Relaxed structures: R-3m BaSiF6(10-10) on Fm-3m Cs2SnCl6(100)

1 cell of BaSiF6(10-10) on 1 of Cs2SnCl6(100), with [1-210] along [011]; the film is strained by +4.8% and +2.0% in the plane and −1.5% along its normal. The learned potential PET-MAD placed the film on the substrate, for up to three pairs of terminations. DFT then relaxed up to 6 Å on each side of the interface, with the rest of the substrate held and the rest of the film rigid, and the same atoms of each slab alone.

The strained slab of R-3m BaSiF6(10-10) alone (9 Ba, 54 F and 9 Si atoms), relaxed in r2SCAN+rVV10:
72
Lattice="7.2744 0 0 0 7.2744 0 0 0 32" pbc="T T F"
F 3.333 2.029 6.558
F 2.186 4.132 7.24
F 4.522 4.115 7.211
Si 3.354 3.097 7.843
Ba 3.373 6.654 8.004
F 2.147 2.109 8.589
F 4.567 2.09 8.56
F 6.971 4.629 8.62
F 0.924 6.686 9.055
F 5.829 6.727 9.075
F 3.38 4.084 9.293
Si 7.005 5.745 9.847
Ba 6.985 2.176 9.891
F 0.929 4.814 10.622
F 3.396 7.057 10.58
F 5.797 4.859 10.655
F 7.037 6.876 11.123
F 2.14 1.753 11.276
F 4.516 1.853 11.268
Ba 3.347 4.425 11.938
Si 3.364 0.806 11.95
F 7.042 2.217 12.6
F 2.225 7.013 12.635
F 4.602 7.143 12.619
F 3.323 1.811 13.317
F 5.763 4.167 13.292
F 0.859 4.295 13.285
Si 6.999 3.229 13.97
Ba 7.002 6.865 13.973
F 0.965 2.294 14.646
F 3.405 4.642 14.627
F 5.862 2.164 14.663
F 6.96 4.236 15.345
F 2.126 6.592 15.319
F 4.496 6.72 15.313
Ba 3.365 2.016 16
Si 3.362 5.653 15.997
F 2.225 4.588 16.69
F 4.602 4.719 16.673
F 7.042 7.066 16.654
F 5.763 1.742 17.346
F 0.859 1.87 17.34
F 3.323 6.661 17.372
Si 6.999 0.804 18.025
Ba 7.002 4.44 18.028
F 3.405 2.217 18.682
F 5.862 7.013 18.717
F 0.965 7.143 18.701
F 6.96 1.811 19.399
F 2.126 4.167 19.374
F 4.496 4.295 19.368
Si 3.358 3.228 20.049
Ba 3.373 6.888 20.065
F 2.204 2.183 20.732
F 4.579 2.28 20.734
F 6.964 4.423 20.887
F 3.32 4.253 21.42
F 0.913 6.455 21.361
F 5.779 6.477 21.392
Ba 7.007 1.845 22.11
Si 6.985 5.554 22.165
F 3.337 7.221 22.729
F 0.894 4.576 22.936
F 5.801 4.595 22.956
F 4.563 1.928 23.444
F 7.009 6.663 23.401
F 2.142 1.939 23.465
Ba 3.348 4.634 23.994
Si 3.357 0.929 24.182
F 2.191 7.185 24.816
F 4.531 7.177 24.791
F 3.37 2 25.474
